Relaxed structures from a DFT study of Bi on Si's site at the 90° Shockley partial in Si (Fd-3m)

They can include metastable forms and reference structures, such as a clean host or a free molecule. Learned potentials proposed many of the starting structures, and made any amorphous part.

The defect in the dipole's cell (BiSi575, charge -1), relaxed in r2SCAN:
576
Lattice="18.8602 -18.9094 0.0129 21.0645 18.9094 -0.0214 0 0 15.3992" pbc="T T T"
Si 19.652 -16.151 0.016
Si 21.839 -15.346 0.019
Si 21.741 -12.989 0.013
Si 17.301 -12.194 0.015
Si 23.926 -12.158 0.012
Si 17.263 -9.83 0.011
Si 23.896 -9.817 0.008
Si 19.486 -9.049 0.011
Si 19.511 -6.69 0.011
Si 26.118 -6.696 0.001
Si 8.264 -5.874 0.009
Si 15.069 -5.891 0.005
Si 21.735 -5.901 0.008
Si 28.334 -5.931 0.023
Si 28.37 -3.585 0.032
Si 15.169 -3.529 0.005
Si 21.833 -3.544 0.008
Si 3.685 -2.757 0.019
Si 17.437 -2.754 0.005
Si 24.063 -2.754 0
Si 17.747 -0.409 0.013
Si 1.089 0.395 0.027
Si 19.978 0.4 -0.005
Si 20.272 2.746 0.006
Si 7.349 2.793 0.001
Si 13.757 2.89 0.017
Si 29.264 3.44 0.002
Si 22.515 3.546 0.005
Si 15.968 3.599 0.008
Si 29.358 5.84 0.025
Si 16.027 5.935 0.01
Si 22.629 5.902 0.004
Si 18.238 6.705 0.004
Si 24.869 6.683 0.006
Si 24.901 9.049 0.003
Si 11.645 9.061 -0.008
Si 18.256 9.051 0.006
Si 13.853 9.822 0.026
Si 20.464 9.843 -0.001
Si 27.134 9.835 0.013
Si 20.428 12.198 -0.005
Si 27.11 12.21 0.001
Si 16.02 12.937 -0.01
Si 22.636 12.992 -0.005
Si 22.542 15.351 -0.009
Si 18.114 16.111 -0.014
Si 3.355 -0.398 0.08
Si 7.637 0.43 0.072
Si 13.825 12.155 0.059
Si 30.589 -2.854 0.161
Si 13.36 0.608 0.262
Si 31.122 -0.603 0.663
Si 11.147 0.616 1.255
Si 33.336 -0.594 1.659
Si 11.726 -3.422 1.806
Si 10.59 2.867 1.76
Si 16.341 -16.159 1.94
Si 18.537 -15.346 1.944
Si 18.424 -12.989 1.938
Si 25.029 -12.956 1.923
Si 13.945 -12.196 1.939
Si 20.631 -12.198 1.937
Si 13.914 -9.816 1.929
Si 20.591 -9.844 1.933
Si 27.187 -9.817 1.907
Si 29.406 -9.094 1.927
Si 9.427 -9.026 1.943
Si 16.149 -9.034 1.939
Si 22.798 -9.046 1.935
Si 29.396 -6.773 1.935
Si 16.174 -6.667 1.941
Si 22.816 -6.698 1.933
Si 9.438 -6.626 1.93
Si 18.414 -5.896 1.937
Si 25.029 -5.921 1.926
Si 11.688 -5.818 1.869
Si 25.101 -3.575 1.927
Si 4.84 -3.533 1.949
Si 18.515 -3.538 1.94
Si 33.745 -2.891 1.929
Si 14.058 -2.701 1.909
Si 20.758 -2.746 1.931
Si 27.537 -0.475 1.884
Si 21.045 -0.399 1.914
Si 23.307 0.395 1.864
Si 37.714 0.389 1.912
Si 23.621 2.741 1.92
Si 4.085 2.763 1.933
Si 16.982 2.751 1.938
Bi 32.67 3.377 1.905
Si 19.207 3.543 1.934
Si 25.903 3.499 1.916
Si 6.236 3.611 1.905
Si 12.725 3.727 1.922
Si 19.311 5.897 1.93
Si 25.99 5.871 1.922
Si 12.744 6.034 1.931
Si 32.734 6.077 1.923
Si 14.96 6.734 1.935
Si 21.534 6.695 1.929
Si 8.347 6.77 1.862
Si 28.269 9.037 1.938
Si 14.959 9.061 1.946
Si 21.565 9.054 1.927
Si 17.159 9.842 1.93
Si 23.789 9.846 1.926
Si 17.12 12.185 1.928
Si 23.762 12.211 1.924
Si 19.315 12.977 1.923
Si 25.985 13.011 1.927
Si 19.219 15.325 1.915
Si 21.402 16.138 1.915
Si 21.089 18.498 1.924
Si 31.591 -6.011 2.022
Si 27.313 -2.82 1.958
Si 7.063 -2.702 1.956
Si 14.542 -0.376 2.008
Si 4.486 0.416 2
Si 16.758 0.399 1.962
Si 30.047 2.548 2.041
Si 28.245 6.641 1.961
Si 31.569 -3.684 2.094
Si 6.799 -0.336 2.107
Si 29.722 0.252 2.325
Si 11.246 -0.341 3.462
Si 34.277 0.288 3.697
Si 9.479 3.685 3.694
Si 26.087 -9.069 3.84
Si 12.778 -9.016 3.85
Si 12.796 -6.621 3.826
Si 24.052 -2.76 3.85
Si 10.665 -2.645 3.754
Si 24.273 -0.408 3.827
Si 36.587 -0.439 3.79
Si 1.109 0.402 3.846
Si 26.485 0.367 3.786
Si 13.701 2.78 3.827
Si 22.528 3.541 3.848
Si 22.64 5.902 3.849
Si 9.456 6.009 3.764
Si 24.881 6.687 3.846
Si 24.918 9.061 3.847
Si 20.42 12.188 3.849
Si 27.153 12.256 3.847
Si 22.626 12.983 3.846
Si 22.525 15.339 3.841
Si 18.116 16.127 3.84
Si 19.659 -16.148 3.87
Si 21.843 -15.34 3.87
Si 15.071 -12.999 3.867
Si 21.737 -12.991 3.862
Si 17.295 -12.207 3.862
Si 23.929 -12.192 3.858
Si 10.542 -9.828 3.876
Si 17.263 -9.842 3.86
Si 23.887 -9.85 3.856
Si 19.486 -9.058 3.859
Si 19.512 -6.699 3.857
Si 26.082 -6.742 3.851
Si 28.298 -6.043 3.856
Si 15.054 -5.864 3.864
Si 21.733 -5.904 3.857
Si 8.326 -5.795 3.865
Si 28.311 -3.737 3.867
Si 21.83 -3.551 3.853
Si 34.816 -3.614 3.88
Si 15.129 -3.492 3.87
Si 8.317 -3.382 3.854
Si 3.66 -2.766 3.864
Si 17.416 -2.742 3.867
Si 3.341 -0.406 3.87
Si 17.732 -0.398 3.923
Si 13.444 0.423 3.9
Si 19.995 0.395 3.874
Si 20.283 2.743 3.856
Si 26.942 2.7 3.892
Si 7.305 2.895 3.856
Si 15.918 3.549 3.858
Si 36.269 3.544 3.852
Si 29.352 5.836 3.915
Si 16.005 5.901 3.859
Si 18.22 6.684 3.853
Si 31.589 6.694 3.891
Si 11.65 6.771 3.852
Si 18.245 9.034 3.85
Si 11.64 9.092 3.859
Si 13.86 9.813 3.878
Si 20.454 9.833 3.852
Si 27.154 9.865 3.857
Si 13.84 12.136 3.911
Si 16.019 12.952 3.861
Si 30.45 -2.881 4.031
Si 34.11 2.63 4.007
Si 29.25 3.439 4.033
Si 7.713 0.605 4.124
Si 29.877 -0.637 4.548
Si 9.918 0.608 5.123
Si 27.667 -0.617 5.532
Si 10.457 2.852 5.626
Si 11.717 -3.429 5.739
Si 33.405 -0.456 5.722
Si 37.707 0.391 5.708
Si 8.361 6.748 5.715
Si 21.111 18.506 5.744
Si 16.336 -16.155 5.803
Si 18.536 -15.352 5.8
Si 18.419 -12.994 5.792
Si 25.027 -12.943 5.796
Si 13.942 -12.2 5.789
Si 20.627 -12.204 5.789
Si 13.913 -9.825 5.772
Si 20.586 -9.849 5.787
Si 27.193 -9.829 5.76
Si 22.793 -9.057 5.781
Si 29.399 -9.069 5.795
Si 9.425 -9.02 5.801
Si 16.147 -9.047 5.782
Si 16.175 -6.682 5.779
Si 22.806 -6.711 5.783
Si 29.39 -6.747 5.804
Si 9.438 -6.626 5.792
Si 31.596 -6.011 5.846
Si 18.415 -5.907 5.782
Si 25.017 -5.942 5.777
Si 11.684 -5.823 5.765
Si 18.521 -3.552 5.78
Si 25.068 -3.607 5.78
Si 4.824 -3.549 5.78
Si 27.279 -2.9 5.772
Si 20.764 -2.754 5.78
Si 33.696 -2.814 5.789
Si 7.033 -2.705 5.771
Si 14.021 -2.693 5.819
Si 21.058 -0.409 5.793
Si 4.324 0.409 5.821
Si 16.598 0.406 5.845
Si 23.287 0.402 5.776
Si 16.971 2.746 5.785
Si 23.589 2.746 5.789
Si 4.088 2.773 5.783
Si 19.203 3.538 5.777
Si 25.848 3.532 5.794
Si 32.85 3.511 5.828
Si 6.245 3.632 5.8
Si 12.671 3.58 5.753
Si 12.712 5.926 5.762
Si 19.309 5.895 5.777
Si 25.979 5.896 5.781
Si 32.788 5.888 5.779
Si 14.926 6.691 5.784
Si 21.535 6.687 5.774
Si 28.23 6.674 5.814
Si 14.942 9.031 5.8
Si 21.565 9.046 5.774
Si 28.263 9.057 5.789
Si 17.15 9.812 5.776
Si 23.789 9.835 5.773
Si 17.123 12.154 5.772
Si 23.757 12.199 5.769
Si 19.31 12.979 5.773
Si 25.977 12.996 5.77
Si 19.221 15.335 5.77
Si 21.408 16.143 5.767
Si 31.567 -3.69 5.901
Si 6.534 -0.37 5.883
Si 14.279 -0.335 5.946
Si 30.627 2.667 5.892
Si 31.22 0.359 6.17
Si 9.822 -0.369 7.31
Si 26.755 0.333 7.545
Si 10.415 -2.677 7.596
Si 24.438 -0.413 7.642
Si 34.514 0.365 7.6
Si 9.477 3.677 7.586
Si 9.448 5.999 7.641
Si 19.66 -16.149 7.724
Si 21.844 -15.344 7.722
Si 15.074 -12.995 7.717
Si 21.743 -12.988 7.714
Si 17.295 -12.2 7.717
Si 23.928 -12.158 7.712
Si 10.551 -9.855 7.717
Si 17.259 -9.836 7.713
Si 23.897 -9.816 7.709
Si 19.483 -9.051 7.711
Si 12.784 -9.046 7.698
Si 26.105 -9.036 7.686
Si 12.815 -6.663 7.675
Si 19.51 -6.693 7.711
Si 26.119 -6.696 7.701
Si 8.262 -5.871 7.713
Si 15.067 -5.895 7.706
Si 21.735 -5.901 7.709
Si 28.333 -5.932 7.724
Si 28.37 -3.586 7.733
Si 34.806 -3.644 7.688
Si 8.191 -3.5 7.7
Si 15.168 -3.531 7.705
Si 21.836 -3.545 7.709
Si 3.685 -2.757 7.72
Si 17.436 -2.756 7.705
Si 24.067 -2.752 7.702
Si 17.745 -0.41 7.713
Si 36.725 -0.415 7.662
Si 1.09 0.396 7.73
Si 19.976 0.399 7.695
Si 20.267 2.747 7.709
Si 27.017 2.692 7.666
Si 34.018 2.702 7.732
Si 7.351 2.793 7.7
Si 13.756 2.89 7.716
Si 29.325 3.436 7.747
Si 22.509 3.546 7.711
Si 36.229 3.55 7.705
Si 15.966 3.599 7.706
Si 29.366 5.832 7.721
Si 16.026 5.935 7.709
Si 22.628 5.902 7.705
Si 11.654 6.738 7.683
Si 18.237 6.705 7.702
Si 24.87 6.683 7.707
Si 31.607 6.652 7.701
Si 24.901 9.048 7.704
Si 11.646 9.06 7.691
Si 18.255 9.051 7.704
Si 13.853 9.82 7.726
Si 20.463 9.844 7.699
Si 27.133 9.834 7.715
Si 20.427 12.199 7.697
Si 27.11 12.209 7.702
Si 16.021 12.932 7.69
Si 22.635 12.993 7.695
Si 22.541 15.352 7.693
Si 18.103 16.128 7.688
Si 3.356 -0.398 7.781
Si 7.638 0.431 7.771
Si 13.825 12.153 7.759
Si 30.586 -2.859 7.859
Si 13.359 0.608 7.961
Si 31.125 -0.613 8.362
Si 11.146 0.617 8.954
Si 33.333 -0.612 9.357
Si 11.724 -3.423 9.506
Si 10.589 2.868 9.459
Si 16.332 -16.148 9.639
Si 18.533 -15.344 9.642
Si 18.427 -12.987 9.638
Si 25.03 -12.956 9.623
Si 13.896 -12.25 9.637
Si 20.633 -12.195 9.636
Si 13.893 -9.859 9.629
Si 20.595 -9.84 9.633
Si 27.187 -9.817 9.607
Si 16.13 -9.06 9.639
Si 29.406 -9.096 9.627
Si 9.432 -9.035 9.643
Si 22.802 -9.04 9.634
Si 29.396 -6.776 9.634
Si 16.163 -6.686 9.641
Si 22.824 -6.69 9.632
Si 9.438 -6.632 9.63
Si 18.406 -5.906 9.637
Si 25.039 -5.907 9.626
Si 11.687 -5.821 9.569
Si 25.122 -3.556 9.628
Si 4.84 -3.533 9.648
Si 18.511 -3.545 9.64
Si 33.741 -2.903 9.627
Si 14.057 -2.703 9.608
Si 20.756 -2.75 9.63
Si 21.044 -0.401 9.613
Si 27.596 -0.428 9.587
Si 23.308 0.394 9.564
Si 37.711 0.4 9.613
Si 23.626 2.74 9.619
Si 4.094 2.763 9.632
Si 16.977 2.751 9.637
Si 32.724 3.391 9.625
Si 19.2 3.544 9.634
Si 25.914 3.495 9.616
Si 6.242 3.611 9.604
Si 12.724 3.727 9.621
Si 32.722 5.807 9.62
Si 19.309 5.898 9.629
Si 25.995 5.869 9.621
Si 12.743 6.034 9.631
Si 14.96 6.734 9.635
Si 21.532 6.696 9.628
Si 8.348 6.77 9.562
Si 28.272 9.031 9.637
Si 14.959 9.061 9.646
Si 21.564 9.054 9.627
Si 17.159 9.84 9.629
Si 23.787 9.847 9.625
Si 17.121 12.182 9.627
Si 23.762 12.211 9.623
Si 19.312 12.984 9.622
Si 25.984 13.011 9.626
Si 19.212 15.335 9.614
Si 21.398 16.141 9.615
Si 21.085 18.5 9.624
Si 31.59 -6.014 9.722
Si 27.34 -2.785 9.658
Si 7.062 -2.699 9.656
Si 14.54 -0.377 9.707
Si 4.488 0.416 9.7
Si 16.755 0.398 9.661
Si 30.377 2.644 9.732
Si 28.253 6.633 9.659
Si 31.566 -3.69 9.792
Si 6.8 -0.334 9.807
Si 29.794 0.339 10.021
Si 11.245 -0.341 11.162
Si 34.249 0.329 11.369
Si 9.48 3.685 11.395
Si 26.089 -9.066 11.539
Si 12.775 -9.025 11.544
Si 12.794 -6.628 11.523
Si 24.058 -2.756 11.548
Si 10.665 -2.645 11.453
Si 24.282 -0.405 11.523
Si 36.566 -0.421 11.482
Si 1.111 0.403 11.542
Si 26.497 0.374 11.477
Si 33.989 2.7 11.499
Si 13.698 2.78 11.528
Si 22.523 3.541 11.54
Si 36.215 3.533 11.53
Si 22.639 5.902 11.547
Si 9.456 6.009 11.464
Si 24.882 6.687 11.543
Si 24.917 9.061 11.544
Si 20.419 12.189 11.545
Si 27.153 12.255 11.546
Si 22.625 12.984 11.545
Si 22.524 15.34 11.538
Si 18.106 16.14 11.537
Si 19.669 -16.146 11.559
Si 21.85 -15.338 11.565
Si 15.068 -13.01 11.554
Si 21.74 -12.989 11.561
Si 17.291 -12.211 11.559
Si 23.931 -12.19 11.557
Si 10.55 -9.863 11.562
Si 17.26 -9.847 11.558
Si 23.889 -9.848 11.555
Si 19.484 -9.058 11.557
Si 19.513 -6.7 11.556
Si 26.085 -6.739 11.55
Si 28.301 -6.039 11.555
Si 15.051 -5.869 11.563
Si 21.735 -5.902 11.556
Si 8.324 -5.793 11.559
Si 28.317 -3.731 11.564
Si 34.816 -3.622 11.574
Si 15.127 -3.495 11.569
Si 21.834 -3.549 11.552
Si 8.316 -3.38 11.552
Si 3.66 -2.766 11.563
Si 17.414 -2.745 11.566
Si 3.343 -0.406 11.568
Si 17.729 -0.399 11.621
Si 13.443 0.423 11.6
Si 19.993 0.394 11.572
Si 20.278 2.743 11.552
Si 26.982 2.699 11.577
Si 7.306 2.896 11.557
Si 15.915 3.55 11.558
Si 29.36 5.826 11.616
Si 16.004 5.901 11.559
Si 31.606 6.643 11.552
Si 18.219 6.684 11.553
Si 11.65 6.771 11.552
Si 18.245 9.034 11.551
Si 11.641 9.091 11.559
Si 13.86 9.813 11.579
Si 20.453 9.834 11.551
Si 27.154 9.863 11.553
Si 13.839 12.135 11.611
Si 16.02 12.946 11.56
Si 30.453 -2.872 11.727
Si 29.316 3.428 11.679
Si 7.713 0.606 11.824
Si 29.892 -0.621 12.231
Si 9.917 0.608 12.823
Si 27.677 -0.612 13.223
Si 10.456 2.852 13.328
Si 11.717 -3.429 13.438
Si 33.4 -0.461 13.392
Si 37.708 0.39 13.397
Si 32.852 3.511 13.434
Si 8.361 6.749 13.414
Si 21.112 18.506 13.438
Si 16.341 -16.155 13.462
Si 18.54 -15.351 13.479
Si 18.42 -12.993 13.486
Si 25.027 -12.943 13.496
Si 13.943 -12.199 13.476
Si 20.628 -12.203 13.487
Si 13.914 -9.824 13.468
Si 20.587 -9.848 13.485
Si 27.193 -9.828 13.46
Si 22.794 -9.055 13.479
Si 29.399 -9.068 13.494
Si 9.424 -9.021 13.476
Si 16.148 -9.047 13.48
Si 16.175 -6.681 13.478
Si 22.808 -6.709 13.481
Si 29.389 -6.747 13.502
Si 9.437 -6.627 13.479
Si 31.595 -6.009 13.545
Si 18.416 -5.906 13.48
Si 25.019 -5.939 13.475
Si 11.683 -5.824 13.461
Si 18.522 -3.55 13.479
Si 25.073 -3.604 13.478
Si 4.825 -3.549 13.479
Si 27.284 -2.895 13.468
Si 20.765 -2.752 13.478
Si 33.694 -2.817 13.476
Si 7.033 -2.705 13.469
Si 14.021 -2.694 13.518
Si 21.058 -0.407 13.49
Si 4.325 0.409 13.52
Si 16.598 0.406 13.545
Si 23.288 0.403 13.469
Si 16.971 2.746 13.484
Si 23.589 2.749 13.474
Si 4.088 2.774 13.481
Si 19.203 3.537 13.476
Si 25.849 3.533 13.464
Si 6.245 3.632 13.5
Si 12.671 3.58 13.455
Si 12.712 5.926 13.462
Si 19.308 5.895 13.476
Si 25.977 5.896 13.478
Si 32.789 5.889 13.47
Si 14.925 6.691 13.485
Si 21.535 6.687 13.473
Si 28.229 6.672 13.507
Si 14.942 9.031 13.5
Si 21.565 9.046 13.472
Si 28.263 9.056 13.485
Si 17.15 9.812 13.478
Si 23.789 9.835 13.471
Si 17.123 12.154 13.473
Si 23.757 12.199 13.467
Si 19.31 12.978 13.468
Si 25.977 12.996 13.469
Si 19.222 15.333 13.459
Si 21.408 16.142 13.464
Si 31.564 -3.687 13.6
Si 6.534 -0.371 13.583
Si 14.278 -0.335 13.645
Si 30.631 2.668 13.586
Si 31.222 0.362 13.872
Si 9.823 -0.369 15.01
Si 26.748 0.328 15.235
Si 34.164 2.631 15.202
Si 10.416 -2.677 15.296
Si 24.432 -0.414 15.338
Si 34.541 0.303 15.267
Si 26.978 2.692 15.35
Si 9.475 3.677 15.287
Si 9.448 5.999 15.341
Si 15.079 -12.982 15.405
Si 10.542 -9.823 15.402
Si 12.786 -9.038 15.393
Si 26.105 -9.036 15.385
Si 12.817 -6.657 15.373
Si 34.806 -3.636 15.384
Si 8.192 -3.502 15.397
Si 36.752 -0.44 15.353
Si 36.298 3.564 15.38
Si 11.654 6.738 15.383
Si 31.589 6.7 15.363
